Relaxed structures from a DFT study of Al2O3 (R-3c); corundum-type structure, in shear on (0001) along [-1100]

They can include metastable forms, forms that only their symmetry keeps from distorting, and reference structures, such as a clean host or a free molecule. Many lattices were held, and may come from another functional.

The crystal (Al2O3), relaxed in r2SCAN with its shear strain held at 1.4% and its other strains free:
{"group": "C2/c", "cell": {"a": 8.23, "b": 4.76, "c": 5.158, "beta": 122.93}, "sites": [["Al", "8f", 0.1013, 0.25, 0.5555], ["O", "4e", 0, 0.4437, 0.75], ["O", "8f", 0.153, 0.0967, 0.2498]]}

The crystal (Al2O3), relaxed in r2SCAN with its shear strain held at 3.5% and its other strains free:
{"group": "C2/c", "cell": {"a": 8.222, "b": 4.766, "c": 5.209, "beta": 123.73}, "sites": [["Al", "8f", 0.1006, 0.2501, 0.0556], ["O", "4e", 0, 0.4435, 0.25], ["O", "8f", 0.1529, 0.0965, 0.7495]]}

The crystal (Al2O3), relaxed in r2SCAN with its shear strain held at 7% and its other strains free:
{"group": "C2/c", "cell": {"a": 8.211, "b": 4.778, "c": 5.3, "beta": 125.0}, "sites": [["Al", "8f", 0.0994, 0.2504, 0.5562], ["O", "4e", 0, 0.4435, 0.75], ["O", "8f", 0.1529, 0.0959, 0.2485]]}

The crystal (Al2O3), relaxed in r2SCAN with its shear strain held at 10.5% and its other strains free:
{"group": "C2/c", "cell": {"a": 8.204, "b": 4.791, "c": 5.4, "beta": 126.2}, "sites": [["Al", "8f", 0.0981, 0.2509, 0.5572], ["O", "4e", 0, 0.4437, 0.75], ["O", "8f", 0.153, 0.0952, 0.2471]]}

The crystal (Al2O3), relaxed in r2SCAN with its shear strain held at 14% and its other strains free:
{"group": "C2/c", "cell": {"a": 8.198, "b": 4.809, "c": 5.509, "beta": 127.3}, "sites": [["Al", "8f", 0.0967, 0.2515, 0.5591], ["O", "4e", 0, 0.4442, 0.75], ["O", "8f", 0.1533, 0.0944, 0.2449]]}

The crystal (Al2O3), relaxed in r2SCAN with its shear strain held at 17.5% and its other strains free:
{"group": "C2/c", "cell": {"a": 8.195, "b": 4.833, "c": 5.628, "beta": 128.32}, "sites": [["Al", "8f", 0.0951, 0.2522, 0.0623], ["O", "4e", 0, 0.4448, 0.25], ["O", "8f", 0.1539, 0.0937, 0.7416]]}

The crystal (Al2O3), relaxed in r2SCAN with its shear strain held at 24.5% and its other strains free:
{"group": "C2/c", "cell": {"a": 8.209, "b": 4.906, "c": 5.892, "beta": 130.12}, "sites": [["Al", "8f", 0.0924, 0.2512, 0.5763], ["O", "4e", 0, 0.4398, 0.75], ["O", "8f", 0.1551, 0.0954, 0.2333]]}

The crystal (Al2O3), relaxed in r2SCAN with its shear strain held at 21% and its other strains free:
{"group": "C2/c", "cell": {"a": 8.199, "b": 4.863, "c": 5.755, "beta": 129.26}, "sites": [["Al", "8f", 0.0935, 0.2525, 0.5675], ["O", "4e", 0, 0.4439, 0.75], ["O", "8f", 0.1545, 0.0937, 0.2377]]}

The crystal (Al2O3), relaxed in r2SCAN with its shear strain held at 22.75% and its other strains free:
{"group": "C2/c", "cell": {"a": 8.202, "b": 4.882, "c": 5.822, "beta": 129.7}, "sites": [["Al", "8f", 0.0928, 0.2522, 0.5712], ["O", "4e", 0, 0.4427, 0.75], ["O", "8f", 0.1548, 0.0941, 0.2356]]}

The crystal (Al2O3), relaxed in PBEsol with its shear strain held at 1.4% and its other strains free:
{"group": "C2/c", "cell": {"a": 8.265, "b": 4.779, "c": 5.173, "beta": 122.98}, "sites": [["Al", "8f", 0.1016, 0.25, 0.0562], ["O", "4e", 0, 0.4441, 0.25], ["O", "8f", 0.1528, 0.0969, 0.7499]]}

The crystal (Al2O3), relaxed in PBEsol with its shear strain held at 3.5% and its other strains free:
{"group": "C2/c", "cell": {"a": 8.257, "b": 4.786, "c": 5.223, "beta": 123.78}, "sites": [["Al", "8f", 0.1009, 0.2501, 0.5564], ["O", "4e", 0, 0.4439, 0.75], ["O", "8f", 0.1527, 0.0966, 0.2497]]}

The crystal (Al2O3), relaxed in PBEsol with its shear strain held at 7% and its other strains free:
{"group": "C2/c", "cell": {"a": 8.245, "b": 4.797, "c": 5.315, "beta": 125.05}, "sites": [["Al", "8f", 0.0997, 0.2504, 0.5568], ["O", "4e", 0, 0.4438, 0.75], ["O", "8f", 0.1527, 0.0959, 0.2491]]}

The crystal (Al2O3), relaxed in PBEsol with its shear strain held at 10.5% and its other strains free:
{"group": "C2/c", "cell": {"a": 8.235, "b": 4.811, "c": 5.415, "beta": 126.23}, "sites": [["Al", "8f", 0.0985, 0.2508, 0.0577], ["O", "4e", 0, 0.444, 0.25], ["O", "8f", 0.1528, 0.095, 0.7478]]}

The crystal (Al2O3), relaxed in PBEsol with its shear strain held at 14% and its other strains free:
{"group": "C2/c", "cell": {"a": 8.231, "b": 4.827, "c": 5.525, "beta": 127.34}, "sites": [["Al", "8f", 0.0971, 0.2516, 0.0594], ["O", "4e", 0, 0.4443, 0.25], ["O", "8f", 0.153, 0.0941, 0.7459]]}

The crystal (Al2O3), relaxed in PBEsol with its shear strain held at 17.5% and its other strains free:
{"group": "C2/c", "cell": {"a": 8.226, "b": 4.849, "c": 5.642, "beta": 128.36}, "sites": [["Al", "8f", 0.0956, 0.2523, 0.562], ["O", "4e", 0, 0.4447, 0.75], ["O", "8f", 0.1535, 0.0933, 0.2431]]}

The crystal (Al2O3), relaxed in PBEsol with its shear strain held at 21% and its other strains free:
{"group": "C2/c", "cell": {"a": 8.222, "b": 4.878, "c": 5.768, "beta": 129.28}, "sites": [["Al", "8f", 0.0939, 0.2527, 0.5663], ["O", "4e", 0, 0.4446, 0.75], ["O", "8f", 0.1541, 0.0928, 0.2396]]}

The crystal (Al2O3), relaxed in PBEsol with its shear strain held at 24.5% and its other strains free:
{"group": "C2/c", "cell": {"a": 8.221, "b": 4.919, "c": 5.901, "beta": 130.13}, "sites": [["Al", "8f", 0.0926, 0.2517, 0.5739], ["O", "4e", 0, 0.441, 0.75], ["O", "8f", 0.1546, 0.094, 0.2359]]}

The crystal (Al2O3), relaxed in PBEsol with its shear strain held at 28% and its other strains free:
{"group": "C2/c", "cell": {"a": 8.239, "b": 4.978, "c": 6.046, "beta": 130.93}, "sites": [["Al", "8f", 0.0925, 0.248, 0.5862], ["O", "4e", 0, 0.4321, 0.75], ["O", "8f", 0.1548, 0.0979, 0.2322]]}

The crystal (Al2O3), relaxed in PBEsol with its shear strain held at 22.47% and its other strains free:
{"group": "C2/c", "cell": {"a": 8.219, "b": 4.895, "c": 5.822, "beta": 129.64}, "sites": [["Al", "8f", 0.0933, 0.2525, 0.069], ["O", "4e", 0, 0.4434, 0.25], ["O", "8f", 0.1543, 0.0931, 0.7382]]}

The crystal (Al2O3), relaxed in RPBE with its shear strain held at 1.4% and its other strains free:
{"group": "C2/c", "cell": {"a": 8.373, "b": 4.843, "c": 5.249, "beta": 122.92}, "sites": [["Al", "8f", 0.1016, 0.25, 0.0564], ["O", "4e", 0, 0.4437, 0.25], ["O", "8f", 0.153, 0.0968, 0.7495]]}

The crystal (Al2O3), relaxed in RPBE with its shear strain held at 3.5% and its other strains free:
{"group": "C2/c", "cell": {"a": 8.363, "b": 4.851, "c": 5.3, "beta": 123.72}, "sites": [["Al", "8f", 0.1008, 0.2502, 0.5566], ["O", "4e", 0, 0.4437, 0.75], ["O", "8f", 0.1529, 0.0967, 0.2488]]}

The crystal (Al2O3), relaxed in RPBE with its shear strain held at 7% and its other strains free:
{"group": "C2/c", "cell": {"a": 8.352, "b": 4.864, "c": 5.394, "beta": 124.98}, "sites": [["Al", "8f", 0.0996, 0.2506, 0.0573], ["O", "4e", 0, 0.4437, 0.25], ["O", "8f", 0.1528, 0.0963, 0.7473]]}

The crystal (Al2O3), relaxed in RPBE with its shear strain held at 10.5% and its other strains free:
{"group": "C2/c", "cell": {"a": 8.346, "b": 4.879, "c": 5.496, "beta": 126.18}, "sites": [["Al", "8f", 0.0983, 0.2512, 0.0587], ["O", "4e", 0, 0.4441, 0.25], ["O", "8f", 0.1529, 0.0957, 0.7452]]}

The crystal (Al2O3), relaxed in RPBE with its shear strain held at 14% and its other strains free:
{"group": "C2/c", "cell": {"a": 8.342, "b": 4.898, "c": 5.608, "beta": 127.29}, "sites": [["Al", "8f", 0.0968, 0.2519, 0.0609], ["O", "4e", 0, 0.4449, 0.25], ["O", "8f", 0.1533, 0.0951, 0.7421]]}

The crystal (Al2O3), relaxed in RPBE with its shear strain held at 17.5% and its other strains free:
{"group": "C2/c", "cell": {"a": 8.345, "b": 4.924, "c": 5.731, "beta": 128.31}, "sites": [["Al", "8f", 0.0952, 0.2524, 0.0648], ["O", "4e", 0, 0.4453, 0.25], ["O", "8f", 0.1538, 0.0949, 0.7381]]}

The crystal (Al2O3), relaxed in RPBE with its shear strain held at 24.5% and its other strains free:
{"group": "C2/c", "cell": {"a": 8.363, "b": 5.011, "c": 6.007, "beta": 130.08}, "sites": [["Al", "8f", 0.0933, 0.2495, 0.0827], ["O", "4e", 0, 0.4358, 0.25], ["O", "8f", 0.1548, 0.0983, 0.7297]]}

The crystal (Al2O3), relaxed in RPBE with its shear strain held at 22.75% and its other strains free:
{"group": "C2/c", "cell": {"a": 8.357, "b": 4.981, "c": 5.933, "beta": 129.68}, "sites": [["Al", "8f", 0.0934, 0.2514, 0.5762], ["O", "4e", 0, 0.4407, 0.75], ["O", "8f", 0.1547, 0.0964, 0.2318]]}

The crystal (Al2O3), relaxed in RPBE with its shear strain held at 21% and its other strains free:
{"group": "C2/c", "cell": {"a": 8.352, "b": 4.959, "c": 5.863, "beta": 129.25}, "sites": [["Al", "8f", 0.0939, 0.2522, 0.0716], ["O", "4e", 0, 0.4432, 0.25], ["O", "8f", 0.1544, 0.0955, 0.7339]]}
